Relaxed structures from a DFT study of a 4-layer stack of WS2 in AbA BcB CaC AcA stacking; sites lettered from the bottom, anions in capitals

They can include metastable forms, forms that only their symmetry keeps from distorting, and reference structures, such as a clean host or a free molecule. Many lattices were held, and may come from another functional.

A free-standing sheet (8 S and 4 W atoms), relaxed in r2SCAN+rVV10:
12
Lattice="2.7482 -1.5867 0 2.7482 1.5867 0 0 0 37" pbc="T T F"
S 0 0 7.549
W 1.832 0 9.114
S 0 0 10.679
S 1.832 0 13.808
W 3.664 0 15.372
S 1.832 0 16.937
S 3.664 0 20.059
W 0 0 21.623
S 3.664 0 23.188
S 0 0 26.325
W 3.664 0 27.891
S 0 0 29.455

A free-standing sheet (8 S and 4 W atoms), relaxed in rev-vdW-DF2:
12
Lattice="2.7455 -1.5851 0 2.7455 1.5851 0 0 0 37" pbc="T T F"
S 0 0 7.606
W 1.83 0 9.184
S 0 0 10.764
S 1.83 0 13.815
W 3.661 0 15.394
S 1.83 0 16.974
S 3.661 0 20.024
W 0 0 21.602
S 3.661 0 23.183
S 0 0 26.239
W 3.661 0 27.819
S 0 0 29.397

A free-standing sheet (8 S and 4 W atoms), relaxed in optB86b-vdW:
12
Lattice="2.7439 -1.5842 0 2.7439 1.5842 0 0 0 37" pbc="T T F"
S 0 0 7.582
W 1.829 0 9.161
S 0 0 10.741
S 1.829 0 13.807
W 3.659 0 15.386
S 1.829 0 16.967
S 3.659 0 20.03
W 0 0 21.609
S 3.659 0 23.19
S 0 0 26.263
W 3.659 0 27.844
S 0 0 29.422

A free-standing sheet (8 S and 4 W atoms), relaxed in LDA:
12
Lattice="2.7114 -1.5654 0 2.7114 1.5654 0 0 0 37" pbc="T T F"
S 0 0 7.829
W 1.808 0 9.394
S 0 0 10.96
S 1.808 0 13.897
W 3.615 0 15.462
S 1.808 0 17.029
S 3.615 0 19.968
W 0 0 21.533
S 3.615 0 23.101
S 0 0 26.043
W 3.615 0 27.61
S 0 0 29.174
